Relaxed structures: F-43m InSb(110) on P4mm PbTiO3(100)

3 cells of InSb(110) on 6 of PbTiO3(100), with [1-1-2] along [001]; the film is strained by +3.4% and +3.4% in the plane and −2.1% along its normal. The learned potential PET-MAD placed the film on the substrate, for up to three pairs of terminations. DFT then relaxed up to 6 Å on each side of the interface, with the rest of the substrate held and the rest of the film rigid, and the same atoms of each slab alone.

The strained slab of F-43m InSb(110) alone (30 In and 30 Sb atoms), relaxed in r2SCAN+rVV10:
60
Lattice="0 8.2659 0 -11.686 0 0 0 0 34.56" pbc="T T F"
Sb -9.888 0.035 6.911
Sb -5.992 2.791 6.911
Sb -2.096 5.545 6.911
In -8.709 2.501 7.715
In -4.813 5.256 7.716
In -0.919 8.011 7.716
In -5.109 1.552 9.32
In -1.214 4.307 9.32
In -9.005 7.062 9.32
Sb -2.221 1.598 9.393
Sb -10.012 4.353 9.393
Sb -6.117 7.109 9.393
In -1.188 0.135 11.63
Sb -9.982 0.176 11.63
In -8.978 2.891 11.63
Sb -6.086 2.931 11.63
In -5.083 5.646 11.63
Sb -2.191 5.687 11.63
In -5.083 1.513 13.888
Sb -2.191 1.554 13.889
Sb -9.982 4.309 13.889
In -1.188 4.268 13.888
In -8.978 7.024 13.888
Sb -6.086 7.064 13.889
In -1.188 0.135 16.147
Sb -9.982 0.176 16.148
In -8.978 2.891 16.147
Sb -6.086 2.931 16.148
In -5.083 5.646 16.147
Sb -2.191 5.687 16.148
In -5.083 1.513 18.405
Sb -2.191 1.554 18.406
Sb -9.982 4.309 18.406
In -1.188 4.268 18.405
In -8.978 7.024 18.405
Sb -6.086 7.064 18.406
In -1.188 0.135 20.664
Sb -9.982 0.176 20.665
In -8.978 2.891 20.664
Sb -6.086 2.931 20.665
In -5.083 5.646 20.664
Sb -2.191 5.687 20.665
In -5.083 1.513 22.922
Sb -2.191 1.554 22.923
Sb -9.982 4.309 22.923
In -1.188 4.268 22.922
In -8.978 7.024 22.922
Sb -6.086 7.064 22.923
Sb -10.006 0.22 25.164
In -1.204 0.165 25.225
In -8.994 2.921 25.225
Sb -6.111 2.975 25.164
In -5.099 5.676 25.225
Sb -2.216 5.73 25.164
In -4.816 1.126 26.843
In -0.92 3.881 26.843
In -8.711 6.637 26.843
Sb -2.098 1.417 27.636
Sb -9.888 4.173 27.636
Sb -5.993 6.928 27.636

The interface (30 In, 90 O, 30 Pb, 30 Sb and 30 Ti atoms), relaxed in r2SCAN+rVV10:
210
Lattice="0 8.2659 0 -11.686 0 0 0 0 56" pbc="T T F"
O -11.683 2.51 7.259
O -7.788 2.51 7.259
O -3.892 2.51 7.259
O -11.683 6.643 7.259
O -7.788 6.643 7.259
O -3.892 6.643 7.259
O -9.738 0.468 7.369
O -5.842 0.468 7.369
O -1.947 0.468 7.369
Ti -9.741 2.236 7.448
Ti -5.845 2.236 7.448
Ti -1.95 2.236 7.448
O -9.738 4.601 7.369
O -5.842 4.601 7.369
O -1.947 4.601 7.369
Ti -9.741 6.369 7.448
Ti -5.845 6.369 7.448
Ti -1.95 6.369 7.448
Pb -7.791 0.076 9.112
Pb -3.896 0.076 9.112
Pb 0 0.076 9.112
Pb -7.791 4.209 9.112
Pb -3.896 4.209 9.112
Pb 0 4.209 9.112
O -9.738 2.512 9.257
O -5.843 2.512 9.257
O -1.948 2.512 9.257
O -9.738 6.645 9.257
O -5.843 6.645 9.257
O -1.948 6.645 9.257
O -9.74 0.462 11.223
O -5.844 0.462 11.223
O -1.949 0.462 11.223
Ti -9.745 2.227 11.243
Ti -5.849 2.227 11.243
Ti -1.954 2.227 11.243
O -7.79 2.549 11.22
O -3.894 2.549 11.22
O 0.001 2.549 11.22
O -9.74 4.594 11.223
O -5.844 4.594 11.223
O -1.949 4.594 11.223
Ti -9.745 6.36 11.243
Ti -5.849 6.36 11.243
Ti -1.954 6.36 11.243
O -7.79 6.682 11.22
O -3.894 6.682 11.22
O 0.001 6.682 11.22
Pb -7.791 0.016 13.156
Pb -3.895 0.016 13.156
Pb 0 0.016 13.156
O -9.738 2.542 13.156
O -5.843 2.542 13.156
O -1.948 2.542 13.156
Pb -7.791 4.149 13.156
Pb -3.895 4.149 13.156
Pb 0 4.149 13.156
O -9.738 6.676 13.156
O -5.843 6.676 13.156
O -1.948 6.676 13.156
O -9.738 0.443 15.104
O -5.843 0.443 15.104
O -1.948 0.443 15.104
Ti -9.738 2.231 15.104
Ti -5.843 2.231 15.104
Ti -1.948 2.231 15.104
O -7.791 2.542 15.104
O -3.895 2.542 15.104
O 0 2.542 15.104
O -9.738 4.576 15.104
O -5.843 4.576 15.104
O -1.948 4.576 15.104
Ti -9.738 6.364 15.104
Ti -5.843 6.364 15.104
Ti -1.948 6.364 15.104
O -7.791 6.676 15.104
O -3.895 6.676 15.104
O 0 6.676 15.104
Pb -7.791 0.016 17.052
Pb -3.895 0.016 17.052
Pb 0 0.016 17.052
O -9.738 2.542 17.052
O -5.843 2.542 17.052
O -1.948 2.542 17.052
Pb -7.791 4.149 17.052
Pb -3.895 4.149 17.052
Pb 0 4.149 17.052
O -9.738 6.676 17.052
O -5.843 6.676 17.052
O -1.948 6.676 17.052
O -9.738 0.443 18.999
O -5.843 0.443 18.999
O -1.948 0.443 18.999
Ti -9.738 2.231 18.999
Ti -5.843 2.231 18.999
Ti -1.948 2.231 18.999
O -7.791 2.542 18.999
O -3.895 2.542 18.999
O 0 2.542 18.999
O -9.738 4.576 18.999
O -5.843 4.576 18.999
O -1.948 4.576 18.999
Ti -9.738 6.364 18.999
Ti -5.843 6.364 18.999
Ti -1.948 6.364 18.999
O -7.791 6.676 18.999
O -3.895 6.676 18.999
O 0 6.676 18.999
O -9.726 2.548 20.934
O -5.847 2.554 20.936
O -1.955 2.552 20.93
Pb -11.682 4.123 20.904
Pb -7.793 4.126 20.917
Pb -3.893 4.125 20.92
O -9.743 6.683 20.936
O -5.848 6.682 20.931
O -1.937 6.685 20.931
Pb -7.784 8.256 20.916
Pb -3.898 8.257 20.905
Pb -0.001 8.258 20.921
O -5.89 0.437 22.912
O -1.93 0.422 22.909
Ti -9.736 2.214 22.94
Ti -5.852 2.221 22.933
Ti -1.934 2.202 22.928
O -11.682 2.543 22.865
O -7.791 2.593 22.915
O -3.895 2.555 22.905
O -9.767 4.559 22.906
O -5.802 4.557 22.944
O -1.96 4.569 22.93
Ti -9.735 6.339 22.932
Ti -5.828 6.339 22.94
Ti -1.961 6.358 22.934
O -7.788 6.675 22.899
O -3.894 6.702 22.866
O -0.001 6.71 22.917
O -9.705 0.429 22.95
Pb -11.683 4.016 24.701
Pb -7.786 8.09 24.743
Pb -3.89 8.174 24.739
O -9.753 2.587 24.791
O -5.836 2.558 24.795
O -1.938 2.563 24.778
Pb -7.78 3.95 24.826
Pb -3.885 3.939 24.772
O -9.736 6.679 24.791
O -5.824 6.721 24.781
O -1.968 6.712 24.788
Pb -11.684 8.049 24.812
Sb -8.099 2.319 27.988
Sb -0.309 5.15 28.024
Sb -4.228 7.8 28.096
In -10.829 2.637 28.727
In -3.037 5.325 28.777
In -6.959 8.098 28.786
In -3.302 0.828 30.448
In -7.225 3.555 30.407
In -11.116 6.354 30.448
Sb -0.418 0.805 30.467
Sb -4.335 3.518 30.496
Sb -8.234 6.272 30.5
In -11.092 2.242 32.732
Sb -8.2 2.201 32.733
In -3.301 4.997 32.732
Sb -0.409 4.956 32.733
Sb -4.305 7.712 32.733
In -7.197 7.752 32.732
Sb -0.409 0.823 34.991
In -3.301 0.864 34.991
In -7.197 3.619 34.991
Sb -4.305 3.579 34.991
Sb -8.2 6.334 34.991
In -11.092 6.375 34.991
In -11.092 2.242 37.249
Sb -8.2 2.201 37.25
In -3.301 4.997 37.249
Sb -0.409 4.956 37.25
Sb -4.305 7.712 37.25
In -7.197 7.752 37.249
Sb -0.409 0.823 39.508
In -3.301 0.864 39.508
In -7.197 3.619 39.508
Sb -4.305 3.579 39.508
Sb -8.2 6.334 39.508
In -11.092 6.375 39.508
In -11.092 2.242 41.766
Sb -8.2 2.201 41.767
In -3.301 4.997 41.766
Sb -0.409 4.956 41.767
Sb -4.305 7.712 41.767
In -7.197 7.752 41.766
Sb -0.409 0.823 44.026
In -3.301 0.864 44.025
In -7.197 3.619 44.025
Sb -4.305 3.579 44.026
Sb -8.2 6.334 44.026
In -11.092 6.375 44.025
In -11.108 2.212 46.328
Sb -8.225 2.157 46.267
Sb -0.434 4.913 46.267
In -3.317 4.967 46.328
In -7.213 7.722 46.328
Sb -4.329 7.668 46.267
In -3.034 1.251 47.945
In -6.93 4.006 47.945
In -10.825 6.761 47.945
Sb -0.316 0.96 48.739
Sb -4.212 3.715 48.739
Sb -8.107 6.47 48.739
